Relaxed structures: R-3m RbDyO2(0001) on R-3c InF3(01-12)

6 cells of RbDyO2(0001) on 2 of InF3(01-12), with [1-100] along [01-1-1]; the film is strained by −2.2% and −4.3% in the plane and +1.7% along its normal. The learned potential PET-MAD placed the film on the substrate, for up to three pairs of terminations. DFT then relaxed up to 6 Å on each side of the interface, with the rest of the substrate held and the rest of the film rigid, and the same atoms of each slab alone.

The interface (18 Dy, 60 F, 20 In, 36 O and 18 Rb atoms), relaxed in r2SCAN+rVV10:
152
Lattice="0 5.7461 0 -10.1654 0 0 0 0 53.76" pbc="T T F"
F -8.516 5.462 6.791
F -3.433 5.462 6.791
F -6.616 3.515 7.962
F -1.533 3.515 7.962
F -5.899 0.676 8.052
F -0.817 0.676 8.052
In -7.623 5.303 8.515
In -2.54 5.303 8.515
In -5.114 2.406 8.763
In -0.031 2.406 8.763
F -8.46 1.412 9.17
F -3.377 1.412 9.17
F -9.242 4.131 9.242
F -4.16 4.131 9.242
F -6.916 5.039 10.482
F -1.833 5.039 10.482
F -5.972 2.148 10.606
F -0.889 2.148 10.606
F -9.293 0.093 11.841
F -4.21 0.093 11.841
F -8.513 2.967 11.845
F -3.43 2.967 11.845
In -5.083 1.875 12.446
In 0 1.875 12.446
In -7.624 4.748 12.446
In -2.541 4.748 12.446
F -6.756 0.795 13.046
F -1.673 0.795 13.046
F -5.951 3.668 13.046
F -0.868 3.668 13.046
F -9.36 1.563 14.338
F -4.277 1.563 14.338
F -8.43 4.436 14.338
F -3.347 4.436 14.338
F -6.756 2.33 15.63
F -1.673 2.33 15.63
F -5.951 5.204 15.63
F -0.868 5.204 15.63
In -5.083 1.25 16.23
In 0 1.25 16.23
In -7.624 4.123 16.23
In -2.541 4.123 16.23
F -8.492 0.17 16.83
F -3.409 0.17 16.83
F -9.297 3.043 16.83
F -4.215 3.043 16.83
F -5.888 0.938 18.122
F -0.806 0.938 18.122
F -6.819 3.811 18.122
F -1.736 3.811 18.122
F -8.492 1.705 19.415
F -3.409 1.705 19.415
F -9.297 4.579 19.415
F -4.215 4.579 19.415
In -5.086 0.63 19.958
In -0.004 0.628 19.958
In -7.639 3.495 20.057
In -2.555 3.496 20.062
F -6.043 2.318 20.699
F -0.973 2.302 20.721
F -6.593 5.164 20.844
F -1.482 5.141 20.898
F -9.251 0.297 21.801
F -4.192 0.297 21.817
F -8.617 3.143 21.924
F -3.493 3.15 21.953
F -6.357 3.649 23.288
In -5.409 5.449 23.342
In -0.313 5.47 23.323
F -7.182 0.736 23.391
F -2.09 0.758 23.431
F -1.311 3.698 23.514
In -8.081 2.585 23.893
In -3.039 2.576 23.937
F -9.768 1.415 24.321
F -4.755 1.415 24.329
F -9.079 4.4 24.44
F -4.046 4.388 24.489
F -7.385 2.535 25.767
F -2.602 2.372 25.878
Rb -5.139 2.214 27.437
Rb -8.508 4.475 27.525
Rb -2.044 4.569 27.525
O -0.19 3.492 29.518
O -8.659 0.505 29.606
O -1.89 0.509 29.618
O -5.265 0.592 29.628
O -6.94 3.436 29.564
O -3.597 3.445 29.564
Dy -8.662 2.473 30.62
Dy -1.881 2.478 30.621
Dy -6.953 5.363 30.699
Dy -3.591 5.364 30.719
Dy -0.188 5.357 30.742
Dy -5.273 2.502 30.771
O -6.987 1.544 31.918
O -3.558 1.549 31.924
O -0.188 1.562 31.888
O -8.652 4.379 31.918
O -1.889 4.38 31.925
O -5.275 4.418 31.96
Rb -8.661 0.594 34.004
Rb -5.272 0.594 34.004
Rb -1.884 0.594 34.004
Rb -6.966 3.466 34.004
Rb -3.578 3.466 34.004
Rb -0.19 3.466 34.004
O -8.661 2.502 36.112
O -5.272 2.502 36.112
O -1.884 2.502 36.112
O -6.966 5.375 36.112
O -3.578 5.375 36.112
O -0.19 5.375 36.112
Dy -6.966 1.551 37.296
Dy -3.578 1.551 37.296
Dy -0.19 1.551 37.296
Dy -8.661 4.424 37.296
Dy -5.272 4.424 37.296
Dy -1.884 4.424 37.296
O -8.661 0.599 38.48
O -5.272 0.599 38.48
O -1.884 0.599 38.48
O -6.966 3.472 38.48
O -3.578 3.472 38.48
O -0.19 3.472 38.48
Rb -8.661 2.509 40.587
Rb -5.272 2.509 40.587
Rb -1.884 2.509 40.587
Rb -6.966 5.382 40.587
Rb -3.578 5.382 40.587
Rb -0.19 5.382 40.587
O -8.666 4.471 42.646
O -5.277 4.471 42.646
O -1.889 4.471 42.646
O -6.971 1.531 42.696
O -3.582 1.531 42.696
O -0.194 1.531 42.696
Dy -6.97 3.482 43.809
Dy -3.581 3.482 43.809
Dy -0.193 3.482 43.809
Dy -8.664 0.626 43.95
Dy -5.276 0.626 43.95
Dy -1.887 0.626 43.95
O -8.665 2.592 44.983
O -5.276 2.592 44.983
O -1.888 2.592 44.983
O -6.969 5.353 45.08
O -3.581 5.353 45.08
O -0.193 5.353 45.08
Rb -8.661 4.341 46.943
Rb -5.272 4.341 46.943
Rb -1.884 4.341 46.943

The strained slab of R-3m RbDyO2(0001) alone (18 Dy, 36 O and 18 Rb atoms), relaxed in r2SCAN+rVV10:
72
Lattice="0 5.7461 0 -10.1654 0 0 0 0 33.6" pbc="T T F"
Rb -5.274 2.264 7.204
Rb -8.548 4.467 7.212
Rb -2.008 4.469 7.212
O -6.942 3.407 9.034
O -3.616 3.407 9.034
O -0.197 3.472 8.98
O -8.658 0.488 9.073
O -1.901 0.488 9.073
O -5.279 0.583 9.118
Dy -8.672 2.447 10.158
Dy -1.887 2.447 10.158
Dy -6.96 5.345 10.227
Dy -3.598 5.345 10.228
Dy -0.197 5.339 10.276
Dy -5.28 2.474 10.361
O -6.999 1.522 11.427
O -3.56 1.523 11.427
O -0.196 1.542 11.379
O -8.658 4.359 11.406
O -1.901 4.359 11.407
O -5.279 4.407 11.461
Rb -8.666 0.572 13.527
Rb -5.278 0.572 13.527
Rb -1.889 0.572 13.527
Rb -6.972 3.445 13.527
Rb -3.583 3.445 13.527
Rb -0.195 3.445 13.527
O -8.666 2.481 15.634
O -5.278 2.481 15.634
O -1.889 2.481 15.634
O -6.972 5.354 15.634
O -3.583 5.354 15.634
O -0.195 5.354 15.634
Dy -6.972 1.53 16.818
Dy -3.583 1.53 16.818
Dy -0.195 1.53 16.818
Dy -8.666 4.403 16.818
Dy -5.278 4.403 16.818
Dy -1.889 4.403 16.818
O -8.666 0.578 18.003
O -5.278 0.578 18.003
O -1.889 0.578 18.003
O -6.972 3.451 18.003
O -3.583 3.451 18.003
O -0.195 3.451 18.003
Rb -8.666 2.488 20.109
Rb -5.278 2.488 20.109
Rb -1.889 2.488 20.109
Rb -6.972 5.361 20.109
Rb -3.583 5.361 20.109
Rb -0.195 5.361 20.109
O -6.976 1.51 22.218
O -3.588 1.51 22.218
O -0.199 1.51 22.218
O -8.671 4.45 22.168
O -5.283 4.45 22.168
O -1.894 4.45 22.168
Dy -6.975 3.461 23.331
Dy -3.587 3.461 23.331
Dy -0.198 3.461 23.331
Dy -8.669 0.605 23.472
Dy -5.281 0.605 23.472
Dy -1.893 0.605 23.472
O -8.67 2.571 24.506
O -5.282 2.571 24.506
O -1.893 2.571 24.506
O -6.975 5.331 24.602
O -3.586 5.331 24.602
O -0.198 5.331 24.602
Rb -8.666 4.32 26.465
Rb -5.278 4.32 26.465
Rb -1.889 4.32 26.465
